Relaxed structures from a DFT study of these cases:
- solid Sn(C12H28NP2Te2)2 (C12H28NP2Te2 has SMILES CC(C)P(=[Te])(N=P([Te-])(C(C)C)C(C)C)C(C)C); molecular crystal, 4 formula units per primitive cell
- gaseous Sn(C12H28NP2Te2)2 (C12H28NP2Te2 has SMILES CC(C)P(=[Te])(N=P([Te-])(C(C)C)C(C)C)C(C)C); 4 formula units per primitive cell

They can include metastable forms, forms that only their symmetry keeps from distorting, and reference structures, such as a clean host or a free molecule. Many lattices were held, and may come from another functional.

The crystal (Sn(C12H28NP2Te2)2), relaxed in rev-vdW-DF2 with the lattice free:
{"group": "C2/c", "cell": {"a": 35.089, "b": 9.678, "c": 25.903, "beta": 121.58}, "sites": [["C", "8f", 0.0312, 0.0246, 0.4303], ["C", "8f", 0.036, 0.4647, 0.0994], ["C", "8f", 0.0505, 0.2937, 0.5759], ["C", "8f", 0.0523, 0.3122, 0.2554], ["C", "8f", 0.058, 0.2357, 0.4016], ["C", "8f", 0.0707, 0.4214, 0.6161], ["C", "8f", 0.0711, 0.1201, 0.4483], ["C", "8f", 0.0863, 0.0965, 0.0853], ["C", "8f", 0.0962, 0.1492, 0.2308], ["C", "8f", 0.0987, 0.253, 0.2771], ["C", "8f", 0.1313, 0.1708, 0.1125], ["C", "8f", 0.1417, 0.2482, 0.7108], ["C", "8f", 0.1635, 0.1475, 0.4731], ["C", "8f", 0.1694, 0.0812, 0.1609], ["C", "8f", 0.1701, 0.2096, 0.7779], ["C", "8f", 0.171, 0.2958, 0.6863], ["C", "8f", 0.1722, 0.2489, 0.5237], ["C", "8f", 0.1909, 0.3003, 0.3079], ["C", "8f", 0.1992, 0.2825, 0.0894], ["C", "8f", 0.2049, 0.4032, 0.1311], ["C", "8f", 0.2062, 0.1926, 0.3582], ["C", "8f", 0.2063, 0.071, 0.488], ["C", "8f", 0.2124, 0.3229, 0.0437], ["C", "8f", 0.2283, 0.4027, 0.3215], ["H", "8f", 0.0055, 0.0808, 0.4344], ["H", "8f", 0.0086, 0.4986, 0.6051], ["H", "8f", 0.016, 0.0095, 0.8829], ["H", "8f", 0.0217, 0.4353, 0.0516], ["H", "8f", 0.0232, 0.2501, 0.58], ["H", "8f", 0.029, 0.2259, 0.2456], ["H", "8f", 0.029, 0.2925, 0.3967], ["H", "8f", 0.0365, 0.3235, 0.5282], ["H", "8f", 0.0396, 0.3737, 0.2138], ["H", "8f", 0.0405, 0.0688, 0.9587], ["H", "8f", 0.0478, 0.1916, 0.3569], ["H", "8f", 0.051, 0.372, 0.1275], ["H", "8f", 0.052, 0.3786, 0.2898], ["H", "8f", 0.0584, 0.1628, 0.0529], ["H", "8f", 0.0698, 0.0721, 0.2201], ["H", "8f", 0.0755, 0.2121, 0.5869], ["H", "8f", 0.0801, 0.0652, 0.1212], ["H", "8f", 0.083, 0.1655, 0.4935], ["H", "8f", 0.0851, 0.3108, 0.4141], ["H", "8f", 0.0862, 0.0025, 0.0614], ["H", "8f", 0.0878, 0.2026, 0.1887], ["H", "8f", 0.0979, 0.4632, 0.6107], ["H", "8f", 0.1114, 0.2009, 0.3212], ["H", "8f", 0.1216, 0.1575, 0.685], ["H", "8f", 0.1276, 0.0918, 0.2477], ["H", "8f", 0.1298, 0.2708, 0.1322], ["H", "8f", 0.1427, 0.3117, 0.5126], ["H", "8f", 0.1495, 0.1771, 0.7964], ["H", "8f", 0.1505, 0.2057, 0.4303], ["H", "8f", 0.1525, 0.3002, 0.6364], ["H", "8f", 0.1614, 0.0488, 0.195], ["H", "8f", 0.1733, 0.0127, 0.64], ["H", "8f", 0.1803, 0.2486, 0.2643], ["H", "8f", 0.1807, 0.1132, 0.348], ["H", "8f", 0.1816, 0.4876, 0.1047], ["H", "8f", 0.1835, 0.1931, 0.5664], ["H", "8f", 0.1852, 0.3989, 0.7038], ["H", "8f", 0.1909, 0.2972, 0.8054], ["H", "8f", 0.1926, 0.1235, 0.7835], ["H", "8f", 0.194, 0.4162, 0.0185], ["H", "8f", 0.1989, 0.3736, 0.1674], ["H", "8f", 0.1989, 0.3213, 0.531], ["H", "8f", 0.1991, 0.2232, 0.7014], ["H", "8f", 0.2005, 0.0014, 0.9517], ["H", "8f", 0.2018, 0.1355, 0.1848], ["H", "8f", 0.2053, 0.2398, 0.0108], ["H", "8f", 0.2149, 0.2428, 0.4012], ["H", "8f", 0.2178, 0.4773, 0.2844], ["H", "8f", 0.2197, 0.0118, 0.5304], ["H", "8f", 0.2201, 0.1939, 0.1166], ["H", "8f", 0.2322, 0.1456, 0.4944], ["H", "8f", 0.2365, 0.1399, 0.3653], ["H", "8f", 0.2387, 0.4605, 0.3636], ["H", "8f", 0.2392, 0.4439, 0.1528], ["H", "8f", 0.2424, 0.1541, 0.6722], ["H", "8f", 0.2485, 0.3455, 0.0678], ["N", "8f", 0.1241, 0.4773, 0.2311], ["N", "8f", 0.1415, 0.0681, 0.0207], ["P", "8f", 0.0996, 0.3815, 0.6979], ["P", "8f", 0.12, 0.0206, 0.4597], ["P", "8f", 0.1395, 0.3916, 0.2919], ["P", "8f", 0.1417, 0.2118, 0.0508], ["Sn", "8f", 0.068, 0.3712, 0.8538], ["Te", "8f", 0.0462, 0.2685, 0.7191], ["Te", "8f", 0.0882, 0.3908, 0.9872], ["Te", "8f", 0.0969, 0.0867, 0.8591], ["Te", "8f", 0.1589, 0.488, 0.8864]]}

A free molecule (24 C, 56 H, 2 N, 4 P, 1 Sn and 4 Te atoms), relaxed in rev-vdW-DF2:
91
pbc="F F F"
H -3.883 -2.741 5.727
H -3.073 -1.214 5.311
H -2.258 -2.767 4.997
H -4.855 -4.243 3.97
H -3.253 -4.397 3.197
H -4.661 -3.867 2.238
H -2.485 1.168 0.925
H -0.917 0.596 1.541
H -1.664 2.056 2.236
H -3.751 1.93 3.568
H -4.397 0.387 4.169
H -4.654 0.858 2.471
H -5.617 -4.752 -1.156
H -5.593 -3.658 0.248
H -6.23 -3.091 -1.315
H -3.203 -5.269 -1.124
H -2.969 -4.317 0.367
H -1.971 -3.982 -1.065
H -6.019 0.014 -3.138
H -5.416 -1.658 -3.122
H -4.277 -0.303 -3.325
H -5.721 1.547 -1.192
H -3.949 1.393 -1.32
H -4.765 1.052 0.229
H 5.771 1.263 -4.664
H 4.709 -0.017 -4.016
H 5.732 0.941 -2.909
H 5.312 3.668 -4.209
H 5.127 3.448 -2.451
H 3.824 4.21 -3.403
H 0.217 4.069 -3.263
H 0.329 2.362 -3.766
H 1.603 3.52 -4.235
H 0.032 3.515 -0.8
H 1.16 2.355 -0.046
H -0.02 1.79 -1.249
H 3.81 3.786 2.533
H 2.495 2.659 2.104
H 3.328 3.588 0.827
H 6.177 3.305 1.922
H 5.798 2.989 0.209
H 6.666 1.767 1.176
H 6.551 -1.841 1.457
H 4.92 -1.596 2.13
H 6.151 -0.312 2.27
H 5.756 -2.334 -0.893
H 4.501 -1.314 -1.652
H 4.101 -2.311 -0.232
H -4.822 -1.775 3.583
H -1.951 0.108 3.772
H -3.953 -3.194 -2.331
H -5.924 -0.908 -0.777
H 3.384 2.035 -4.577
H 2.284 3.759 -1.823
H 4.611 1.405 2.582
H 6.105 0.029 -0.218
Te -0.699 -2.667 2.244
N -3.807 -1.503 0.98
N 3.774 1.464 -0.986
Te -1.564 -0.77 -1.756
Te 1.71 -0.495 -3.091
Te 1.94 -0.42 1.471
Sn 0.719 -2.164 -0.554
C -3.232 -2.252 4.985
C -4.178 -3.799 3.222
C -1.875 1.05 1.834
C -3.931 0.876 3.301
C -5.452 -3.709 -0.842
C -2.982 -4.263 -0.732
C -5.19 -0.63 -2.802
C -4.851 0.957 -0.862
C 5.117 0.986 -3.822
C 4.591 3.422 -3.413
C 0.915 3.231 -3.426
C 0.653 2.621 -0.984
C 3.469 3.057 1.781
C 5.87 2.526 1.206
C 5.753 -1.097 1.609
C 4.886 -1.688 -0.691
C -3.875 -2.348 3.599
C -2.607 0.22 2.89
C -4.035 -3.272 -1.231
C -5.028 -0.504 -1.285
C 4.006 2.027 -3.664
C 1.64 2.908 -2.117
C 4.513 1.947 1.625
C 5.292 -0.555 0.254
P -2.869 -1.516 2.283
P -3.656 -1.559 -0.618
P 2.858 1.523 -2.297
P 3.92 0.684 0.403

A free molecule (24 C, 56 H, 2 N, 4 P, 1 Sn and 4 Te atoms), relaxed in rev-vdW-DF2:
91
pbc="F F F"
H -5.596 -0.229 4.609
H -4.465 0.768 5.552
H -3.881 -0.702 4.727
H -5.627 -0.139 2.068
H -3.983 -0.824 2.137
H -4.292 0.653 1.187
H -0.857 3.974 4.082
H -0.131 2.501 4.786
H -0.791 3.771 5.853
H -3.245 4.197 5.988
H -4.428 3.166 5.154
H -3.44 4.322 4.221
H -3.889 6.149 0.192
H -3.427 5.316 1.699
H -2.171 5.986 0.623
H -4.896 3.329 0.87
H -4.537 2.567 -0.705
H -5.232 4.21 -0.644
H 1.084 4.918 -0.529
H -0.612 5.165 -1.005
H 0.209 3.626 -1.385
H 1.709 3.46 1.435
H 0.994 2.084 0.55
H 0.486 2.422 2.219
H 1.147 -5.506 -5.046
H 0.101 -4.827 -3.767
H 1.823 -5.169 -3.429
H 3.664 -3.651 -4.498
H 3.185 -2.426 -5.704
H 2.978 -4.153 -6.063
H 1.638 0.843 -5.486
H 0.163 0.012 -4.927
H 1.325 -0.836 -5.983
H 2.446 1.397 -3.15
H 2.441 0.148 -1.874
H 0.904 0.739 -2.539
H 6.018 -1.162 -0.649
H 4.411 -0.475 -0.291
H 4.748 -1.167 -1.902
H 6.339 -3.612 -0.962
H 5.026 -3.748 -2.159
H 5.022 -4.778 -0.703
H 2.513 -5.941 1.633
H 2.364 -4.231 2.111
H 3.893 -4.839 1.421
H 0.546 -5.914 0.026
H 0.331 -4.541 -1.097
H 0.217 -4.283 0.662
H -4.895 1.863 3.333
H -2.367 1.823 5.691
H -2.772 4.292 -1.143
H -0.485 4.638 1.453
H 0.77 -3.054 -5.407
H 3.039 -0.803 -4.145
H 4.653 -2.749 0.741
H 2.768 -5.206 -0.794
Te -0.943 -0.229 3.365
N -2.472 2.707 2.139
N 2.407 -2.741 -2.153
Te -1.701 1.075 -0.99
Te -1.011 -2.048 -2.704
Te 1.625 -1.246 1
Sn -1.257 -1.426 0.467
C -4.565 0.158 4.642
C -4.556 0.117 2.112
C -0.938 3.239 4.9
C -3.43 3.618 5.068
C -3.145 5.474 0.646
C -4.531 3.518 -0.152
C 0.105 4.421 -0.629
C 0.779 2.893 1.268
C 1.115 -4.809 -4.194
C 2.915 -3.397 -5.264
C 1.234 -0.125 -5.148
C 1.943 0.481 -2.797
C 4.937 -1.282 -0.823
C 5.255 -3.773 -1.083
C 2.797 -4.911 1.36
C 0.75 -4.841 -0.125
C -4.272 0.948 3.365
C -2.319 2.577 4.885
C -3.132 4.139 -0.109
C -0.304 3.826 0.722
C 1.506 -3.404 -4.66
C 1.982 -0.583 -3.895
C 4.487 -2.666 -0.348
C 2.256 -4.585 -0.034
P -2.546 1.623 3.312
P -1.936 2.947 0.653
P 1.367 -2.207 -3.249
P 2.659 -2.861 -0.584
